Relaxed structures from a DFT study of an O vacancy holding one H in amorphous In-Ga-Zn oxide (In:Ga:Zn = 1:3:6)

They can include metastable forms and reference structures, such as a clean host or a free molecule. Learned potentials proposed many of the starting structures, and made any amorphous part.

A periodic cell (Ga21HIn7O83Zn42, charge +1), relaxed in r2SCAN:
154
Lattice="12.5908 0 0 0 12.5908 0 0 0 12.5908" pbc="T T T"
O 2.735 7.378 0.139
O 7.625 7.363 0.142
Zn 1.408 0.521 0.268
Zn 0.24 3.681 0.453
Ga 1.227 6.439 0.527
O 11.045 4.348 0.579
O 10.674 9.289 0.662
Zn 10.715 7.305 0.971
Ga 11.804 10.719 1.146
O 7.732 0.366 1.192
Ga 9.546 0.785 1.15
Zn 8.982 10.253 1.3
O 1.464 4.818 1.44
O 3.294 1.857 1.477
Ga 6.494 3.348 1.52
O 8.261 4.024 1.513
O 5.457 9.12 1.496
Zn 4.629 10.971 1.491
O 10.329 11.778 1.451
In 7.573 6.142 1.75
O 12.562 7.126 1.676
O 5.762 5.028 1.753
In 3.631 8.193 1.792
H 1.027 0.212 1.942
O 2.914 10.13 1.942
Zn 2.763 3.555 2.154
Zn 10.094 3.749 2.339
O 9.523 6.62 2.284
O 9.893 1.811 2.655
O 0.062 10.21 2.7
Zn 6.881 0.435 2.91
O 5.114 12.117 2.95
Zn 4.157 1.248 3.023
O 6.116 2.279 2.968
O 8.089 10.228 3.033
Zn 0.625 1.245 3.064
Zn 0.352 4.822 3.197
O 3.413 6.774 3.219
Zn 12.399 8.323 3.218
Zn 6.544 9.037 3.217
O 1.18 3.005 3.304
Ga 1.786 10.289 3.349
Zn 4.863 5.543 3.372
O 6.83 7.09 3.511
O 11.12 4.618 3.684
O 3.804 3.876 3.831
Ga 10.187 6.186 3.914
Ga 10.28 1.121 4.299
O 1.513 8.584 4.324
O 12.078 1.032 4.527
O 11.135 7.625 4.503
Ga 8.403 11.06 4.633
O 7.477 0.105 4.723
Ga 2.346 6.975 4.711
O 5.382 9.552 4.662
O 2.5 11.153 4.791
In 5.488 3.004 4.876
Zn 2.227 3.574 4.907
O 1.235 5.468 4.905
In 4.64 11.471 4.898
O 10.046 11.932 4.936
O 4.31 1.215 4.987
O 5.8 5.102 5.146
O 8.94 5.488 5.093
Ga 7.264 6.246 5.09
O 9.499 2.145 5.638
O 12.307 10.17 5.932
O 7.952 9.998 6.043
Zn 12.508 2.101 6.071
Zn 1.638 9.918 6.064
Ga 7.972 1.212 6.176
Zn 9.813 4.05 6.18
O 3.297 6.865 6.242
Ga 11.354 11.692 6.247
O 1.853 2.341 6.299
Zn 6.175 8.953 6.297
O 6.815 2.623 6.393
In 11.28 8.44 6.386
Zn 4.607 5.446 6.644
O 7.1 7.181 6.643
O 11.717 3.818 6.737
Zn 0.268 5.527 6.677
O 4.96 11.819 6.902
In 3.836 1.196 7.062
O 12.183 0.445 7.151
O 4.036 3.612 7.295
O 0.015 7.294 7.385
O 9.616 8.272 7.609
O 8.062 0.257 7.729
O 2.257 9.255 7.748
Ga 8.806 9.985 7.656
O 10.379 10.967 7.73
O 4.909 8.941 7.784
Zn 2.135 3.432 7.85
O 9.179 5.117 7.905
Ga 8.447 6.844 7.881
Ga 3.486 7.722 7.896
O 2.561 12.406 7.968
Zn 3.656 10.718 8.064
Zn 6.409 2.921 8.266
Ga 0.913 0.346 8.425
O 4.522 6.205 8.441
O 1.012 4.884 8.465
Zn 12.117 3.488 8.631
In 6.266 12.244 8.629
O 5.183 1.472 8.687
Zn 0.806 8.294 8.833
O 7.5 10.212 8.914
O 0.967 2.113 9.043
Zn 4.248 4.309 9.209
O 8.065 2.701 9.409
Ga 11.044 11.55 9.392
Zn 8.801 0.944 9.482
Ga 9.166 4.166 9.473
O 7.714 7.179 9.522
Zn 5.84 9.282 9.458
O 6.076 4.441 9.631
O 2.4 7.262 9.582
O 4.9 11.04 9.626
O 0.302 11.595 9.571
O 10.659 0.713 9.697
Zn 5.935 6.476 9.726
Ga 1.759 5.573 10.03
O 10.919 3.798 10.092
O 2.818 4.092 10.428
O 0.134 8.928 10.501
O 10.185 10.394 10.493
Zn 8.339 10.643 10.624
O 7.473 12.514 10.592
Zn 1.987 2.348 10.713
O 5.262 8.089 10.875
Zn 6.868 3.399 11.006
Ga 0.946 10.496 10.974
Zn 3.816 11.741 11.009
Zn 11.352 1.79 11.099
O 8.488 4.721 11.134
Zn 3.284 8.309 11.067
O 2.712 10.157 11.119
Zn 8.528 6.731 11.205
Zn 10.959 8.818 11.245
Zn 11.299 5.307 11.358
O 2.86 0.796 11.502
O 0.628 5.671 11.5
O 10.426 6.987 11.594
O 0.444 2.103 12.033
O 9.795 1.779 12.255
Ga 6.919 12.186 12.325
Zn 6.368 8.735 12.392
O 7.58 10.382 12.416
Zn 4.421 1.495 12.543
O 6.038 2.577 12.488
Zn 9.331 3.614 12.465
O 0.356 11.429 12.47
O 5.098 12.138 12.574

A periodic cell (Ga21HIn7O83Zn42, charge +1), relaxed in HSE06:
154
Lattice="12.5908 0 0 0 12.5908 0 0 0 12.5908" pbc="T T T"
O 7.596 7.325 0.137
O 2.736 7.375 0.146
Zn 1.384 0.509 0.237
Zn 0.246 3.686 0.445
Ga 1.227 6.436 0.528
O 11.047 4.337 0.571
O 10.676 9.295 0.662
Zn 10.713 7.311 0.967
Ga 11.803 10.717 1.147
O 7.731 0.339 1.197
Ga 9.536 0.781 1.16
Zn 8.985 10.265 1.305
O 1.463 4.821 1.44
O 10.337 11.783 1.442
O 3.326 1.885 1.496
Ga 6.492 3.354 1.525
O 8.258 4.027 1.519
O 5.457 9.11 1.504
Zn 4.64 10.966 1.513
O 12.566 7.146 1.657
O 5.77 5.032 1.763
In 7.575 6.134 1.753
In 3.64 8.186 1.782
H 1.05 0.214 1.936
O 2.926 10.11 1.951
Zn 2.786 3.578 2.161
Zn 10.092 3.735 2.339
O 9.517 6.624 2.276
O 9.874 1.799 2.667
O 0.07 10.213 2.695
Zn 6.877 0.444 2.918
Zn 4.17 1.257 3.038
O 6.131 2.29 2.977
O 8.108 10.212 3.047
O 5.11 12.118 2.972
Zn 0.64 1.253 3.068
Zn 0.363 4.805 3.215
O 3.435 6.797 3.225
Zn 12.397 8.324 3.213
Zn 6.556 9.025 3.225
O 1.209 3.009 3.304
Ga 1.789 10.274 3.342
Zn 4.884 5.561 3.387
O 6.845 7.075 3.515
O 11.121 4.63 3.661
O 3.825 3.895 3.844
Ga 10.183 6.187 3.899
Ga 10.276 1.117 4.309
O 1.509 8.576 4.32
O 12.071 1.064 4.509
O 11.124 7.626 4.492
Ga 8.418 11.058 4.636
O 7.515 0.109 4.714
Ga 2.354 6.975 4.705
O 5.401 9.558 4.667
O 2.5 11.132 4.784
In 5.5 3.015 4.872
Zn 2.25 3.567 4.91
O 1.249 5.471 4.908
In 4.625 11.451 4.897
O 10.064 11.925 4.938
O 4.316 1.24 4.998
O 8.951 5.487 5.088
Ga 7.277 6.238 5.096
O 5.813 5.104 5.161
O 9.497 2.136 5.647
O 7.968 10.008 6.05
O 12.281 10.147 5.963
Zn 12.515 2.092 6.071
Zn 1.613 9.9 6.053
Ga 7.966 1.215 6.174
Zn 9.813 4.045 6.184
O 3.299 6.872 6.237
O 1.857 2.341 6.303
Zn 6.19 8.957 6.303
Ga 11.338 11.673 6.269
O 6.816 2.628 6.382
In 11.268 8.41 6.374
Zn 4.594 5.444 6.645
O 7.127 7.187 6.636
O 11.718 3.813 6.737
Zn 0.274 5.52 6.678
O 4.948 11.819 6.885
In 3.831 1.192 7.048
O 12.189 0.428 7.138
O 4.018 3.626 7.308
O 12.587 7.285 7.38
O 9.619 8.274 7.602
O 8.032 0.269 7.728
O 2.261 9.252 7.736
Ga 8.807 9.983 7.664
O 10.361 10.985 7.75
O 4.909 8.947 7.778
Zn 2.125 3.419 7.865
O 9.176 5.118 7.911
Ga 8.455 6.845 7.886
Ga 3.493 7.729 7.886
O 2.554 12.416 7.952
Zn 3.647 10.727 8.057
Zn 6.405 2.919 8.259
Ga 0.909 0.344 8.418
O 4.527 6.223 8.439
O 1.005 4.882 8.468
Zn 12.111 3.493 8.633
In 6.25 12.251 8.616
O 5.175 1.469 8.652
Zn 0.812 8.284 8.818
O 7.498 10.21 8.914
O 0.959 2.106 9.041
Zn 4.247 4.332 9.204
O 8.057 2.707 9.406
Ga 11.039 11.558 9.405
Zn 8.782 0.947 9.478
Ga 9.156 4.165 9.474
O 7.723 7.166 9.523
Zn 5.822 9.305 9.453
O 6.069 4.444 9.627
O 2.398 7.253 9.577
O 4.891 11.061 9.614
O 0.294 11.61 9.576
O 10.641 0.714 9.705
Zn 5.937 6.485 9.727
Ga 1.753 5.569 10.027
O 10.908 3.806 10.087
O 2.808 4.09 10.409
O 0.127 8.938 10.476
O 10.18 10.397 10.493
Zn 8.336 10.65 10.619
O 7.461 12.508 10.594
Zn 1.981 2.342 10.71
O 5.262 8.107 10.871
Zn 6.855 3.412 11.005
Ga 0.942 10.492 10.962
Zn 3.815 11.733 11.023
Zn 11.329 1.799 11.106
O 8.486 4.71 11.134
Zn 3.278 8.3 11.065
O 2.704 10.154 11.105
Zn 8.529 6.718 11.21
Zn 10.963 8.823 11.242
Zn 11.299 5.312 11.359
O 2.864 0.799 11.51
O 0.631 5.668 11.502
O 10.424 6.991 11.591
O 0.435 2.104 12.027
O 9.787 1.78 12.275
Ga 6.917 12.173 12.325
Zn 6.372 8.723 12.401
O 7.58 10.376 12.413
O 6.038 2.588 12.496
Zn 9.328 3.618 12.473
O 0.353 11.41 12.464
Zn 4.423 1.49 12.561
O 5.099 12.127 12.583

A periodic cell (Ga21HIn7O83Zn42, net moment 1 μB), relaxed in r2SCAN:
154
Lattice="12.5908 0 0 0 12.5908 0 0 0 12.5908" pbc="T T T"
Zn 1.261 0.557 0.143
O 7.601 7.399 0.159
O 2.705 7.509 0.285
Zn 0.269 3.704 0.424
O 11.056 4.342 0.573
Ga 1.247 6.466 0.594
O 10.644 9.31 0.639
Zn 10.745 7.349 0.988
Ga 9.528 0.805 1.126
Ga 11.764 10.74 1.135
O 7.712 0.38 1.161
Zn 8.939 10.254 1.272
Zn 4.621 11.029 1.447
O 10.272 11.78 1.41
H 0.323 0.775 1.526
O 3.337 1.899 1.482
Ga 6.499 3.339 1.501
O 8.268 4.018 1.492
O 1.44 4.818 1.496
O 5.312 9.138 1.543
O 5.785 5.022 1.739
In 7.59 6.133 1.736
O 12.578 7.234 1.671
O 2.84 10.402 1.934
In 3.374 8.419 2.054
Zn 2.8 3.583 2.177
Zn 10.1 3.741 2.324
O 9.549 6.579 2.25
O 9.839 1.81 2.65
O 0.071 10.334 2.695
Zn 6.896 0.444 2.9
O 5.141 12.124 2.947
Zn 4.132 1.228 3.034
O 6.148 2.282 2.958
O 8.065 10.216 3.017
Zn 0.778 1.106 3.056
O 3.422 6.762 3.229
Zn 12.559 8.439 3.241
Zn 6.5 9.033 3.184
Ga 1.689 11.167 3.163
O 1.286 2.909 3.343
Zn 0.375 4.655 3.278
Zn 4.913 5.597 3.353
O 6.851 7.089 3.497
O 11.125 4.589 3.69
O 3.857 3.918 3.84
Ga 10.248 6.202 3.881
Ga 10.313 1.11 4.269
O 11.172 7.662 4.436
O 1.555 8.43 4.364
O 12.106 1.037 4.483
Ga 8.417 11.051 4.61
O 7.503 0.102 4.708
Ga 2.349 6.846 4.74
O 5.374 9.523 4.663
O 2.529 11.139 4.815
In 5.532 3.016 4.85
Zn 2.324 3.487 4.932
In 4.64 11.447 4.878
O 10.071 11.914 4.907
O 4.339 1.24 4.988
O 1.264 5.33 4.964
O 5.857 5.109 5.144
O 8.999 5.525 5.086
Ga 7.312 6.259 5.079
O 9.527 2.134 5.617
Zn 1.668 9.732 5.865
O 12.32 10.125 5.923
Zn 12.546 2.07 6.04
O 7.957 9.999 6.027
Zn 9.846 4.045 6.146
Ga 7.998 1.21 6.158
Ga 11.38 11.652 6.222
O 1.895 2.281 6.33
O 3.313 6.789 6.27
In 11.291 8.397 6.348
Zn 6.182 8.95 6.297
O 6.85 2.631 6.38
O 7.119 7.184 6.637
O 11.737 3.778 6.737
Zn 4.674 5.438 6.654
Zn 0.279 5.489 6.699
O 4.958 11.801 6.883
O 12.216 0.411 7.113
In 3.846 1.178 7.056
O 4.054 3.619 7.301
O 12.574 7.244 7.398
O 9.629 8.275 7.593
Ga 8.813 9.984 7.641
O 8.059 0.255 7.712
O 2.258 9.214 7.669
O 10.376 10.979 7.712
Zn 2.151 3.438 7.841
O 4.914 8.931 7.781
O 9.186 5.124 7.888
Ga 8.461 6.851 7.881
Ga 3.494 7.705 7.893
Zn 3.631 10.69 8.026
O 2.608 12.414 8.057
Zn 6.423 2.918 8.252
Ga 0.928 0.328 8.403
O 1.024 4.868 8.495
O 4.551 6.211 8.455
Zn 12.123 3.464 8.634
In 6.263 12.223 8.604
O 5.207 1.465 8.669
Zn 0.828 8.292 8.789
O 7.491 10.195 8.893
O 0.973 2.104 9.002
Zn 4.262 4.326 9.204
O 8.081 2.712 9.404
Ga 11.03 11.56 9.375
Zn 8.788 0.942 9.464
Ga 9.164 4.192 9.464
O 7.731 7.181 9.527
Zn 5.814 9.283 9.471
O 6.094 4.442 9.618
O 2.412 7.266 9.61
O 4.887 11.036 9.609
O 0.286 11.597 9.556
O 10.651 0.729 9.661
Zn 5.95 6.485 9.745
O 10.919 3.837 10.08
Ga 1.769 5.579 10.054
O 2.851 4.11 10.443
O 0.107 8.919 10.444
O 10.159 10.402 10.471
Zn 8.306 10.609 10.62
O 7.476 12.499 10.568
Zn 2.006 2.368 10.656
O 5.248 8.084 10.888
Ga 0.928 10.474 10.941
Zn 11.315 1.85 11.046
Zn 6.876 3.4 10.997
Zn 3.776 11.756 10.965
O 8.485 4.744 11.127
O 2.696 10.153 11.074
Zn 8.523 6.759 11.23
Zn 3.271 8.298 11.154
Zn 10.947 8.828 11.225
Zn 11.323 5.332 11.374
O 2.813 0.8 11.497
O 0.663 5.679 11.549
O 10.426 6.998 11.601
O 0.425 2.21 11.882
O 9.776 1.794 12.226
Ga 6.905 12.194 12.297
Zn 9.341 3.636 12.448
O 7.518 10.372 12.407
O 0.317 11.401 12.427
Zn 4.395 1.503 12.529
O 6.029 2.581 12.466
Zn 6.258 8.713 12.473
O 5.083 12.168 12.522

A periodic cell (Ga21HIn7O83Zn42, net moment 1 μB), relaxed in HSE06:
154
Lattice="12.5908 0 0 0 12.5908 0 0 0 12.5908" pbc="T T T"
Zn 1.258 0.551 0.13
O 7.577 7.354 0.146
O 2.714 7.479 0.266
Zn 0.267 3.7 0.423
O 11.055 4.333 0.566
Ga 1.245 6.456 0.586
O 10.656 9.315 0.641
Zn 10.746 7.353 0.986
Ga 9.524 0.802 1.14
Ga 11.772 10.742 1.133
O 7.715 0.354 1.168
Zn 8.952 10.268 1.278
O 10.287 11.786 1.401
H 0.307 0.773 1.52
O 3.353 1.907 1.497
Ga 6.495 3.35 1.506
O 8.264 4.024 1.501
O 1.442 4.816 1.488
O 5.34 9.13 1.54
Zn 4.637 11.02 1.47
In 7.589 6.128 1.739
O 12.586 7.24 1.655
O 5.788 5.029 1.75
O 2.864 10.351 1.94
In 3.423 8.385 1.995
Zn 2.811 3.592 2.182
O 9.54 6.586 2.243
Zn 10.101 3.73 2.327
O 9.831 1.802 2.662
O 0.082 10.33 2.686
Zn 6.885 0.454 2.907
O 6.157 2.292 2.961
O 8.091 10.205 3.029
O 5.133 12.122 2.972
Zn 0.759 1.127 3.053
Zn 4.119 1.22 3.054
O 3.432 6.797 3.241
Zn 12.552 8.431 3.236
Zn 6.525 9.023 3.193
Ga 1.71 11.121 3.153
O 1.301 2.92 3.344
Zn 0.385 4.656 3.292
Zn 4.917 5.612 3.365
O 6.864 7.075 3.5
O 11.129 4.609 3.666
O 3.868 3.933 3.845
Ga 10.236 6.204 3.868
Ga 10.305 1.111 4.284
O 11.139 7.671 4.426
O 1.497 8.409 4.413
O 12.093 1.071 4.476
Ga 8.431 11.052 4.614
O 7.534 0.106 4.698
Ga 2.349 6.857 4.743
O 5.402 9.527 4.665
In 5.536 3.025 4.838
O 2.533 11.112 4.807
Zn 2.336 3.488 4.934
In 4.628 11.418 4.88
O 10.082 11.914 4.915
O 4.337 1.268 4.997
O 1.28 5.334 4.969
O 9.001 5.516 5.076
Ga 7.318 6.248 5.083
O 5.86 5.11 5.153
O 9.516 2.132 5.625
Zn 1.638 9.733 5.877
Zn 12.552 2.066 6.045
O 7.973 10.011 6.035
O 12.292 10.119 5.968
Ga 7.984 1.216 6.152
Zn 9.843 4.042 6.153
O 1.9 2.284 6.333
O 3.319 6.801 6.265
In 11.288 8.376 6.333
Zn 6.201 8.95 6.301
Ga 11.359 11.645 6.251
O 6.839 2.634 6.365
O 7.145 7.187 6.629
O 11.735 3.778 6.738
Zn 4.656 5.435 6.654
Zn 0.283 5.484 6.701
O 4.949 11.805 6.865
In 3.839 1.173 7.041
O 12.215 0.405 7.112
O 4.038 3.634 7.319
O 12.551 7.237 7.398
O 9.636 8.278 7.581
Ga 8.818 9.981 7.648
O 8.029 0.27 7.709
O 2.264 9.212 7.673
O 10.353 11.004 7.736
O 4.916 8.94 7.772
Zn 2.144 3.424 7.856
O 9.184 5.124 7.893
Ga 8.474 6.854 7.881
Ga 3.502 7.714 7.882
Zn 3.625 10.7 8.021
O 2.594 12.418 8.026
Zn 6.412 2.916 8.243
Ga 0.924 0.329 8.399
O 1.016 4.865 8.497
O 4.558 6.232 8.452
O 5.195 1.46 8.636
Zn 12.119 3.47 8.635
In 6.248 12.231 8.59
Zn 0.829 8.282 8.778
O 7.494 10.196 8.892
O 0.969 2.099 9.002
Zn 4.259 4.356 9.204
O 8.069 2.716 9.397
Ga 11.029 11.568 9.392
Zn 8.772 0.944 9.455
Ga 9.154 4.187 9.463
O 7.746 7.171 9.523
Zn 5.803 9.306 9.459
O 6.088 4.446 9.614
O 2.408 7.254 9.601
O 4.881 11.059 9.596
O 0.283 11.613 9.565
O 10.633 0.728 9.677
Zn 5.959 6.495 9.739
O 10.907 3.839 10.075
Ga 1.76 5.575 10.05
O 2.84 4.109 10.428
O 0.11 8.932 10.429
O 10.163 10.402 10.475
Zn 8.313 10.624 10.612
O 7.464 12.497 10.569
Zn 2 2.362 10.658
O 5.253 8.103 10.877
Ga 0.932 10.475 10.934
Zn 6.864 3.411 10.992
Zn 3.783 11.748 10.984
Zn 11.294 1.855 11.059
O 8.484 4.731 11.124
Zn 3.269 8.29 11.134
O 2.695 10.151 11.071
Zn 8.532 6.745 11.228
Zn 10.961 8.832 11.226
Zn 11.32 5.331 11.372
O 2.826 0.805 11.502
O 0.66 5.678 11.544
O 10.429 7.002 11.599
O 0.42 2.206 11.88
O 9.767 1.796 12.248
Ga 6.91 12.181 12.299
O 7.532 10.369 12.402
O 0.329 11.388 12.427
Zn 4.402 1.496 12.548
O 6.03 2.595 12.475
Zn 9.336 3.64 12.459
Zn 6.281 8.707 12.462
O 5.092 12.156 12.535

A periodic cell (Ga21HIn7O83Zn42, charge -1), relaxed in r2SCAN:
154
Lattice="12.5908 0 0 0 12.5908 0 0 0 12.5908" pbc="T T T"
Zn 4.422 1.48 0.022
O 7.598 7.394 0.14
Zn 1.128 0.581 0.152
O 2.726 7.492 0.269
Zn 0.283 3.688 0.456
O 11.065 4.331 0.561
Ga 1.253 6.471 0.592
O 10.674 9.328 0.656
Zn 10.76 7.365 1
Ga 9.498 0.808 1.145
O 7.696 0.325 1.193
Ga 11.786 10.763 1.179
Zn 8.954 10.268 1.267
O 8.275 4.077 1.435
Zn 4.639 11.011 1.449
O 10.278 11.793 1.425
H 0.207 1.003 1.484
Ga 6.493 3.355 1.506
O 1.46 4.827 1.492
O 5.344 9.121 1.541
O 3.719 2.083 1.652
O 5.762 5.036 1.74
In 7.583 6.135 1.722
O 0.007 7.27 1.665
O 2.858 10.373 1.908
In 3.39 8.412 2.037
Zn 2.89 3.664 2.205
O 9.539 6.612 2.247
Zn 10.068 3.762 2.312
O 9.821 1.837 2.64
O 0.152 10.402 2.71
Zn 6.746 0.518 2.892
O 5.041 12.162 2.939
Zn 0.888 1.063 3.041
O 8.112 10.156 3.015
Zn 3.47 0.869 3.114
O 6.515 2.42 3.054
Ga 1.804 11.312 3.143
O 3.432 6.787 3.245
Zn 12.588 8.502 3.229
Zn 6.534 9.003 3.175
O 1.342 2.916 3.307
Zn 0.378 4.614 3.276
Zn 4.967 5.654 3.398
O 6.83 7.047 3.51
O 11.124 4.608 3.66
O 3.844 4.042 3.924
Ga 10.26 6.227 3.865
Ga 10.311 1.142 4.254
O 12.105 1.101 4.417
O 11.149 7.713 4.4
O 1.471 8.354 4.456
Ga 8.413 11.05 4.585
O 7.433 0.049 4.691
In 5.479 2.962 4.745
Ga 2.339 6.805 4.747
O 5.444 9.524 4.661
O 2.614 11.017 4.816
Zn 2.319 3.475 4.939
In 4.695 11.437 4.889
O 10.059 11.943 4.901
O 4.241 1.231 4.962
O 1.238 5.303 4.977
O 9.031 5.537 5.087
Ga 7.328 6.225 5.097
O 5.9 5.066 5.188
O 9.47 2.135 5.601
Zn 1.675 9.716 5.864
Zn 12.55 2.072 6.001
O 7.994 9.994 6.018
O 12.321 10.14 5.96
Ga 7.936 1.187 6.116
Zn 9.845 4.034 6.132
Ga 11.357 11.656 6.223
O 1.878 2.29 6.341
O 3.317 6.749 6.273
In 11.318 8.386 6.326
Zn 6.221 8.942 6.299
O 6.711 2.531 6.365
Zn 4.669 5.382 6.65
O 7.155 7.192 6.635
O 11.723 3.76 6.74
Zn 0.272 5.472 6.711
O 4.983 11.812 6.893
O 12.219 0.42 7.085
In 3.872 1.191 7.052
O 4.039 3.6 7.363
O 12.557 7.223 7.418
O 9.661 8.288 7.597
Ga 8.825 9.989 7.638
O 8.043 0.251 7.691
O 2.269 9.196 7.681
O 10.363 11.014 7.724
O 4.924 8.932 7.764
Zn 2.146 3.424 7.865
O 9.193 5.128 7.87
Ga 8.494 6.865 7.878
Ga 3.51 7.692 7.878
Zn 3.632 10.693 8.012
O 2.615 12.415 8.033
Zn 6.392 2.908 8.239
Ga 0.934 0.327 8.373
O 4.572 6.208 8.448
O 1.009 4.856 8.508
Zn 12.126 3.432 8.634
In 6.259 12.229 8.621
O 5.187 1.456 8.718
Zn 0.837 8.281 8.789
O 7.493 10.189 8.887
O 0.989 2.087 9.009
Zn 4.263 4.342 9.241
Zn 8.788 0.943 9.419
O 8.078 2.713 9.368
Ga 9.164 4.191 9.441
Ga 11.036 11.57 9.386
O 7.755 7.184 9.523
Zn 5.803 9.296 9.462
O 0.293 11.607 9.546
O 6.103 4.441 9.62
O 2.42 7.251 9.607
O 4.869 11.043 9.617
O 10.648 0.74 9.655
Zn 5.975 6.489 9.728
O 10.914 3.837 10.067
Ga 1.76 5.572 10.061
O 0.114 8.927 10.439
O 2.843 4.108 10.462
O 10.171 10.403 10.475
Zn 8.315 10.605 10.609
O 7.492 12.497 10.56
Zn 2.023 2.35 10.674
O 5.252 8.089 10.874
Ga 0.928 10.483 10.939
Zn 11.278 1.874 11.047
Zn 6.889 3.389 10.989
Zn 3.763 11.772 10.992
O 8.498 4.747 11.1
Zn 3.271 8.298 11.142
O 2.693 10.158 11.077
Zn 8.543 6.756 11.226
Zn 10.967 8.839 11.247
Zn 11.326 5.325 11.382
O 0.656 5.703 11.547
O 2.791 0.809 11.609
O 10.44 7.006 11.612
O 0.4 2.258 11.827
O 9.74 1.781 12.225
Ga 6.919 12.193 12.292
Zn 9.341 3.635 12.43
O 7.535 10.366 12.393
O 0.283 11.409 12.411
O 6.088 2.56 12.468
Zn 6.269 8.718 12.456
O 5.096 12.149 12.512

A periodic cell (Ga21HIn7O83Zn42, charge -1), relaxed in HSE06:
154
Lattice="12.5908 0 0 0 12.5908 0 0 0 12.5908" pbc="T T T"
Zn 4.43 1.478 0.031
Zn 1.152 0.579 0.147
O 7.58 7.355 0.126
O 2.734 7.463 0.259
Zn 0.276 3.67 0.467
O 11.065 4.323 0.558
Ga 1.254 6.454 0.592
O 10.686 9.333 0.657
Zn 10.766 7.369 0.998
O 7.699 0.311 1.194
Ga 9.495 0.807 1.156
Ga 11.794 10.766 1.176
Zn 8.968 10.281 1.274
O 8.275 4.082 1.448
O 10.291 11.8 1.413
H 0.194 1.026 1.471
Ga 6.497 3.372 1.506
O 1.454 4.817 1.492
O 5.365 9.116 1.536
Zn 4.648 11.007 1.47
O 3.653 2.047 1.637
O 5.769 5.048 1.747
In 7.587 6.136 1.724
O 0.02 7.276 1.652
O 2.876 10.336 1.921
In 3.431 8.389 1.986
Zn 2.885 3.648 2.214
O 9.535 6.614 2.236
Zn 10.075 3.751 2.319
O 9.814 1.828 2.653
O 0.16 10.396 2.701
Zn 6.745 0.52 2.898
Zn 0.855 1.069 3.042
O 6.477 2.418 3.037
O 8.13 10.157 3.026
O 5.045 12.149 2.968
Zn 3.478 0.863 3.128
Ga 1.812 11.291 3.131
Zn 12.583 8.496 3.226
Zn 6.555 8.998 3.181
O 1.346 2.915 3.325
Zn 0.39 4.612 3.302
O 3.435 6.828 3.261
Zn 4.961 5.667 3.4
O 6.851 7.042 3.509
O 11.13 4.63 3.643
O 3.853 4.047 3.915
Ga 10.247 6.23 3.855
Ga 10.302 1.138 4.269
O 12.089 1.119 4.422
O 11.11 7.726 4.39
O 1.392 8.317 4.526
Ga 8.425 11.053 4.592
O 7.472 0.064 4.679
In 5.481 2.974 4.737
O 5.465 9.517 4.662
Ga 2.338 6.815 4.756
O 2.609 10.986 4.807
Zn 2.337 3.469 4.945
In 4.672 11.395 4.888
O 10.07 11.938 4.91
O 4.237 1.263 4.965
O 1.261 5.3 4.992
O 9.03 5.527 5.075
Ga 7.332 6.216 5.095
O 5.896 5.074 5.184
O 9.467 2.134 5.61
Zn 1.646 9.716 5.875
Zn 12.556 2.066 6.01
O 8 10.01 6.027
O 12.296 10.136 6.003
Ga 7.927 1.2 6.112
Zn 9.845 4.033 6.139
Ga 11.341 11.653 6.249
O 1.885 2.287 6.349
O 6.715 2.551 6.344
O 3.328 6.766 6.269
In 11.326 8.366 6.308
Zn 6.237 8.939 6.303
Zn 4.66 5.388 6.648
O 7.179 7.19 6.625
O 11.724 3.76 6.743
Zn 0.277 5.468 6.717
O 4.972 11.812 6.869
In 3.859 1.18 7.029
O 12.215 0.414 7.092
O 4.028 3.62 7.368
O 12.532 7.215 7.426
O 9.668 8.289 7.575
Ga 8.832 9.982 7.641
O 8.013 0.272 7.688
O 2.275 9.194 7.686
O 10.341 11.037 7.745
O 4.927 8.941 7.756
Zn 2.143 3.414 7.877
O 9.194 5.128 7.877
Ga 8.508 6.866 7.874
Ga 3.518 7.703 7.87
Zn 3.627 10.701 8.009
O 2.601 12.416 8.003
Zn 6.383 2.906 8.226
Ga 0.931 0.329 8.373
O 4.58 6.231 8.446
O 1.007 4.853 8.513
Zn 12.124 3.439 8.638
In 6.245 12.236 8.599
O 5.175 1.45 8.672
Zn 0.839 8.273 8.784
O 7.5 10.189 8.885
O 0.986 2.084 9.009
Zn 4.261 4.371 9.232
Zn 8.771 0.946 9.414
O 8.067 2.718 9.362
Ga 9.156 4.187 9.442
Ga 11.036 11.577 9.398
O 7.772 7.173 9.516
Zn 5.796 9.318 9.451
O 6.097 4.445 9.612
O 2.417 7.241 9.602
O 4.868 11.064 9.601
O 0.29 11.622 9.557
O 10.629 0.735 9.674
Zn 5.985 6.499 9.723
O 10.903 3.838 10.065
Ga 1.757 5.569 10.06
O 2.84 4.109 10.446
O 0.121 8.941 10.43
O 10.175 10.402 10.475
Zn 8.323 10.622 10.6
O 7.477 12.495 10.56
Zn 2.018 2.349 10.675
O 5.258 8.108 10.865
Ga 0.934 10.489 10.937
Zn 6.876 3.401 10.982
Zn 3.775 11.763 11.006
Zn 11.265 1.875 11.06
O 8.496 4.735 11.1
Zn 3.27 8.289 11.129
O 2.695 10.156 11.076
Zn 8.555 6.743 11.223
Zn 10.981 8.842 11.248
Zn 11.331 5.324 11.383
O 0.659 5.703 11.545
O 2.808 0.812 11.596
O 10.446 7.008 11.609
O 0.401 2.249 11.827
O 9.737 1.786 12.248
Ga 6.924 12.18 12.294
Zn 9.339 3.641 12.441
Zn 6.29 8.713 12.448
O 7.55 10.364 12.389
O 0.304 11.404 12.418
O 6.08 2.583 12.475
O 5.106 12.14 12.526
